Relaxed structures from a DFT study of COS adsorbed on bare Ir(111)

They can include metastable forms and reference structures, such as a clean host or a free molecule. Learned potentials proposed many of the starting structures, and made any amorphous part.

A slab (CIr64OS), relaxed in r2SCAN+rVV10 with the first 32 atoms held:
67
Lattice="10.8437 0 0 -5.4218 9.3909 0 0 0 24" pbc="T T F"
Ir 0 1.565 5
Ir 2.711 1.565 5
Ir 5.422 1.565 5
Ir 8.133 1.565 5
Ir -1.355 3.913 5
Ir 1.355 3.913 5
Ir 4.066 3.913 5
Ir 6.777 3.913 5
Ir -2.711 6.261 5
Ir 0 6.261 5
Ir 2.711 6.261 5
Ir 5.422 6.261 5
Ir -4.066 8.608 5
Ir -1.355 8.608 5
Ir 1.355 8.608 5
Ir 4.066 8.608 5
Ir 1.355 0.783 7.213
Ir 4.066 0.783 7.213
Ir 6.777 0.783 7.213
Ir 9.488 0.783 7.213
Ir 0 3.13 7.213
Ir 2.711 3.13 7.213
Ir 5.422 3.13 7.213
Ir 8.133 3.13 7.213
Ir -1.355 5.478 7.213
Ir 1.355 5.478 7.213
Ir 4.066 5.478 7.213
Ir 6.777 5.478 7.213
Ir -2.711 7.826 7.213
Ir 0 7.826 7.213
Ir 2.711 7.826 7.213
Ir 5.422 7.826 7.213
Ir -1.35 2.343 9.387
Ir 1.362 2.344 9.388
Ir 4.074 2.343 9.391
Ir 6.783 2.34 9.391
Ir -2.706 4.693 9.39
Ir 0.007 4.693 9.386
Ir 2.716 4.695 9.389
Ir 5.428 4.693 9.39
Ir -4.061 7.039 9.39
Ir -1.346 7.042 9.39
Ir 1.36 7.048 9.41
Ir 4.067 7.043 9.391
Ir -5.419 9.387 9.389
Ir -2.703 9.387 9.39
Ir 0.014 9.383 9.413
Ir 2.708 9.383 9.412
Ir 0.006 1.564 11.563
Ir 2.713 1.564 11.562
Ir 5.417 1.588 11.561
Ir 8.146 1.587 11.558
Ir -1.35 3.91 11.562
Ir 1.359 3.909 11.563
Ir 4.069 3.911 11.561
Ir 6.783 3.914 11.563
Ir -0.01 6.24 11.555
Ir 2.73 6.239 11.559
Ir -2.708 6.256 11.563
Ir 5.427 6.258 11.565
Ir -4.062 8.606 11.561
Ir -1.377 8.601 11.56
Ir 4.097 8.603 11.56
Ir 1.36 8.606 11.664
S 1.467 8.825 14.039
C 0.729 7.526 14.595
O 0.205 6.605 15.045

A slab (CIr64OS), relaxed in r2SCAN+rVV10 with the first 32 atoms held:
67
Lattice="10.8437 0 0 -5.4218 9.3909 0 0 0 24" pbc="T T F"
Ir 0 1.565 5
Ir 2.711 1.565 5
Ir 5.422 1.565 5
Ir 8.133 1.565 5
Ir -1.355 3.913 5
Ir 1.355 3.913 5
Ir 4.066 3.913 5
Ir 6.777 3.913 5
Ir -2.711 6.261 5
Ir 0 6.261 5
Ir 2.711 6.261 5
Ir 5.422 6.261 5
Ir -4.066 8.608 5
Ir -1.355 8.608 5
Ir 1.355 8.608 5
Ir 4.066 8.608 5
Ir 1.355 0.783 7.213
Ir 4.066 0.783 7.213
Ir 6.777 0.783 7.213
Ir 9.488 0.783 7.213
Ir 0 3.13 7.213
Ir 2.711 3.13 7.213
Ir 5.422 3.13 7.213
Ir 8.133 3.13 7.213
Ir -1.355 5.478 7.213
Ir 1.355 5.478 7.213
Ir 4.066 5.478 7.213
Ir 6.777 5.478 7.213
Ir -2.711 7.826 7.213
Ir 0 7.826 7.213
Ir 2.711 7.826 7.213
Ir 5.422 7.826 7.213
Ir 1.361 2.345 9.387
Ir 4.074 2.341 9.386
Ir 6.783 2.347 9.389
Ir -1.35 2.352 9.392
Ir -2.703 4.708 9.404
Ir -0.001 4.706 9.393
Ir 2.714 4.695 9.387
Ir 5.435 4.694 9.386
Ir -4.049 7.033 9.401
Ir -1.357 7.037 9.422
Ir 1.351 7.042 9.398
Ir 4.075 7.037 9.394
Ir -5.409 9.383 9.392
Ir -2.697 9.376 9.391
Ir 0.003 9.377 9.397
Ir 2.708 9.383 9.386
Ir 0.002 1.563 11.558
Ir 2.712 1.569 11.557
Ir 5.422 1.609 11.562
Ir 8.141 1.558 11.554
Ir -1.335 3.89 11.556
Ir 1.362 3.904 11.558
Ir 4.064 3.904 11.559
Ir 6.772 3.887 11.555
Ir 0.027 6.223 11.64
Ir 2.755 6.23 11.561
Ir 5.398 6.255 11.557
Ir -4.073 8.63 11.556
Ir -1.38 8.641 11.644
Ir 1.403 8.627 11.632
Ir 4.073 8.615 11.556
Ir -2.753 6.232 11.79
S 0.033 7.843 13.27
C -2.83 6.188 13.621
O -2.877 6.161 14.767

A slab (CIr64OS), relaxed in rev-vdW-DF2 with the first 32 atoms held:
67
Lattice="10.9141 0 0 -5.4571 9.4519 0 0 0 24.156" pbc="T T F"
Ir 0 1.575 5.033
Ir 2.729 1.575 5.033
Ir 5.457 1.575 5.033
Ir 8.186 1.575 5.033
Ir -1.364 3.938 5.033
Ir 1.364 3.938 5.033
Ir 4.092 3.938 5.033
Ir 6.821 3.938 5.033
Ir -2.729 6.302 5.033
Ir 0 6.302 5.033
Ir 2.729 6.302 5.033
Ir 5.457 6.302 5.033
Ir -4.092 8.664 5.033
Ir -1.364 8.664 5.033
Ir 1.364 8.664 5.033
Ir 4.092 8.664 5.033
Ir 1.364 0.788 7.26
Ir 4.092 0.788 7.26
Ir 6.821 0.788 7.26
Ir 9.55 0.788 7.26
Ir 0 3.15 7.26
Ir 2.729 3.15 7.26
Ir 5.457 3.15 7.26
Ir 8.186 3.15 7.26
Ir -1.364 5.514 7.26
Ir 1.364 5.514 7.26
Ir 4.092 5.514 7.26
Ir 6.821 5.514 7.26
Ir -2.729 7.877 7.26
Ir 0 7.877 7.26
Ir 2.729 7.877 7.26
Ir 5.457 7.877 7.26
Ir 0.002 0 9.441
Ir 1.365 2.365 9.446
Ir 4.099 2.359 9.446
Ir 6.826 2.362 9.45
Ir 2.731 4.728 9.444
Ir 5.463 4.723 9.446
Ir -4.086 7.087 9.441
Ir 4.093 7.088 9.446
Ir -2.722 9.446 9.448
Ir 2.727 9.445 9.448
Ir -1.358 2.384 9.477
Ir -2.713 4.724 9.465
Ir 0.01 4.751 9.491
Ir -1.344 7.076 9.478
Ir 1.366 7.083 9.455
Ir 0.004 9.443 9.45
Ir 0.007 1.557 11.634
Ir 2.731 1.573 11.633
Ir 5.46 1.576 11.638
Ir 8.181 1.561 11.632
Ir 1.418 3.899 11.626
Ir 4.101 3.936 11.637
Ir 6.803 3.929 11.637
Ir -2.786 6.324 11.625
Ir 2.761 6.292 11.63
Ir 5.455 6.302 11.631
Ir -4.099 8.667 11.635
Ir -1.38 8.693 11.637
Ir 1.371 8.68 11.629
Ir 4.095 8.664 11.635
Ir -1.384 3.892 11.669
Ir -0.006 6.298 11.862
C -0.499 5.466 13.607
O -1.105 4.428 13.876
S 0.297 6.795 14.258

A slab (CIr64OS), relaxed in vdW-DF2 with the first 32 atoms held:
67
Lattice="11.2731 0 0 -5.6365 9.7628 0 0 0 24.9504" pbc="T T F"
Ir 0 1.627 5.198
Ir 2.818 1.627 5.198
Ir 5.637 1.627 5.198
Ir 8.455 1.627 5.198
Ir -1.409 4.068 5.198
Ir 1.409 4.068 5.198
Ir 4.227 4.068 5.198
Ir 7.045 4.068 5.198
Ir -2.818 6.509 5.198
Ir 0 6.509 5.198
Ir 2.818 6.509 5.198
Ir 5.637 6.509 5.198
Ir -4.227 8.949 5.198
Ir -1.409 8.949 5.198
Ir 1.409 8.949 5.198
Ir 4.227 8.949 5.198
Ir 1.409 0.814 7.499
Ir 4.227 0.814 7.499
Ir 7.045 0.814 7.499
Ir 9.864 0.814 7.499
Ir 0 3.254 7.499
Ir 2.818 3.254 7.499
Ir 5.637 3.254 7.499
Ir 8.455 3.254 7.499
Ir -1.409 5.695 7.499
Ir 1.409 5.695 7.499
Ir 4.227 5.695 7.499
Ir 7.045 5.695 7.499
Ir -2.818 8.136 7.499
Ir 0 8.136 7.499
Ir 2.818 8.136 7.499
Ir 5.637 8.136 7.499
Ir 4.236 2.431 9.75
Ir 5.638 4.879 9.745
Ir -1.401 2.442 9.753
Ir 1.409 2.443 9.755
Ir 7.045 2.43 9.75
Ir -2.801 4.887 9.752
Ir 0.003 4.907 9.79
Ir 2.807 4.89 9.752
Ir -4.212 7.316 9.753
Ir -1.388 7.321 9.794
Ir 1.386 7.314 9.805
Ir 4.213 7.315 9.756
Ir -2.806 9.748 9.757
Ir 0.003 9.739 9.764
Ir 2.807 9.745 9.756
Ir 5.638 9.753 9.751
Ir -0.003 1.603 12.011
Ir 2.812 1.609 12.005
Ir 8.468 1.609 12.003
Ir 5.635 1.692 12.011
Ir -1.449 4.02 12.003
Ir 1.462 4.006 12.007
Ir 4.231 4.063 12.014
Ir 7.054 4.059 12.01
Ir -2.88 6.469 12.026
Ir 2.88 6.463 12.032
Ir 5.637 6.499 12.013
Ir -4.224 8.936 12.011
Ir 4.224 8.938 12.01
Ir -1.482 8.986 12.117
Ir 1.479 8.993 12.105
Ir 0.02 6.283 12.725
S 0.005 8.464 13.814
C 0.011 5.462 14.393
O 0.011 5.007 15.457

A slab (CIr64OS), relaxed in rev-vdW-DF2 with the first 32 atoms held:
67
Lattice="10.9141 0 0 -5.4571 9.4519 0 0 0 24.156" pbc="T T F"
Ir 0 1.575 5.033
Ir 2.729 1.575 5.033
Ir 5.457 1.575 5.033
Ir 8.186 1.575 5.033
Ir -1.364 3.938 5.033
Ir 1.364 3.938 5.033
Ir 4.092 3.938 5.033
Ir 6.821 3.938 5.033
Ir -2.729 6.302 5.033
Ir 0 6.302 5.033
Ir 2.729 6.302 5.033
Ir 5.457 6.302 5.033
Ir -4.092 8.664 5.033
Ir -1.364 8.664 5.033
Ir 1.364 8.664 5.033
Ir 4.092 8.664 5.033
Ir 1.364 0.788 7.26
Ir 4.092 0.788 7.26
Ir 6.821 0.788 7.26
Ir 9.55 0.788 7.26
Ir 0 3.15 7.26
Ir 2.729 3.15 7.26
Ir 5.457 3.15 7.26
Ir 8.186 3.15 7.26
Ir -1.364 5.514 7.26
Ir 1.364 5.514 7.26
Ir 4.092 5.514 7.26
Ir 6.821 5.514 7.26
Ir -2.729 7.877 7.26
Ir 0 7.877 7.26
Ir 2.729 7.877 7.26
Ir 5.457 7.877 7.26
Ir 1.369 2.361 9.448
Ir 4.1 2.358 9.447
Ir 2.731 4.725 9.448
Ir 5.469 4.725 9.448
Ir 2.726 9.444 9.448
Ir -1.359 2.368 9.451
Ir 6.827 2.363 9.45
Ir -2.722 4.739 9.466
Ir -0.002 4.737 9.454
Ir -4.076 7.079 9.463
Ir -1.368 7.083 9.483
Ir 1.359 7.088 9.46
Ir 4.1 7.084 9.454
Ir -5.445 9.445 9.452
Ir -2.714 9.438 9.453
Ir 0.003 9.439 9.46
Ir 0.001 1.574 11.633
Ir 2.728 1.581 11.632
Ir 5.456 1.619 11.637
Ir 8.193 1.569 11.629
Ir -1.343 3.915 11.631
Ir 1.37 3.929 11.634
Ir 4.09 3.93 11.635
Ir 6.814 3.912 11.63
Ir 2.772 6.272 11.636
Ir 5.431 6.297 11.632
Ir -4.101 8.688 11.632
Ir 4.099 8.671 11.632
Ir 0.026 6.262 11.712
Ir -1.391 8.699 11.715
Ir 1.413 8.685 11.704
Ir -2.772 6.273 11.856
S 0.032 7.893 13.355
C -2.861 6.223 13.699
O -2.915 6.192 14.853

A slab (CIr64OS), relaxed in vdW-DF2 with the first 32 atoms held:
67
Lattice="11.2731 0 0 -5.6365 9.7628 0 0 0 24.9504" pbc="T T F"
Ir 0 1.627 5.198
Ir 2.818 1.627 5.198
Ir 5.637 1.627 5.198
Ir 8.455 1.627 5.198
Ir -1.409 4.068 5.198
Ir 1.409 4.068 5.198
Ir 4.227 4.068 5.198
Ir 7.045 4.068 5.198
Ir -2.818 6.509 5.198
Ir 0 6.509 5.198
Ir 2.818 6.509 5.198
Ir 5.637 6.509 5.198
Ir -4.227 8.949 5.198
Ir -1.409 8.949 5.198
Ir 1.409 8.949 5.198
Ir 4.227 8.949 5.198
Ir 1.409 0.814 7.499
Ir 4.227 0.814 7.499
Ir 7.045 0.814 7.499
Ir 9.864 0.814 7.499
Ir 0 3.254 7.499
Ir 2.818 3.254 7.499
Ir 5.637 3.254 7.499
Ir 8.455 3.254 7.499
Ir -1.409 5.695 7.499
Ir 1.409 5.695 7.499
Ir 4.227 5.695 7.499
Ir 7.045 5.695 7.499
Ir -2.818 8.136 7.499
Ir 0 8.136 7.499
Ir 2.818 8.136 7.499
Ir 5.637 8.136 7.499
Ir 4.231 2.435 9.749
Ir -1.408 2.449 9.755
Ir 1.41 2.44 9.752
Ir 7.049 2.443 9.754
Ir -2.813 4.904 9.778
Ir -0.008 4.902 9.764
Ir 2.815 4.883 9.751
Ir 5.648 4.884 9.75
Ir -4.208 7.312 9.774
Ir -1.417 7.317 9.795
Ir 1.398 7.324 9.766
Ir 4.234 7.32 9.758
Ir -2.804 9.744 9.762
Ir -0.002 9.747 9.765
Ir -5.626 9.755 9.757
Ir 2.806 9.754 9.757
Ir -0.003 1.627 12.012
Ir 2.815 1.635 12.01
Ir 8.457 1.621 12.008
Ir 5.63 1.687 12.014
Ir -1.389 4.047 12.011
Ir 7.037 4.037 12.007
Ir 1.411 4.062 12.012
Ir 4.218 4.06 12.012
Ir 2.869 6.472 12.013
Ir 5.601 6.508 12.009
Ir -4.239 8.978 12.012
Ir 4.228 8.96 12.01
Ir 0.028 6.457 12.113
Ir -1.452 8.996 12.116
Ir 1.471 8.979 12.107
Ir -2.886 6.471 12.31
S 0.03 8.159 13.764
C -2.954 6.436 14.175
O -2.997 6.412 15.332
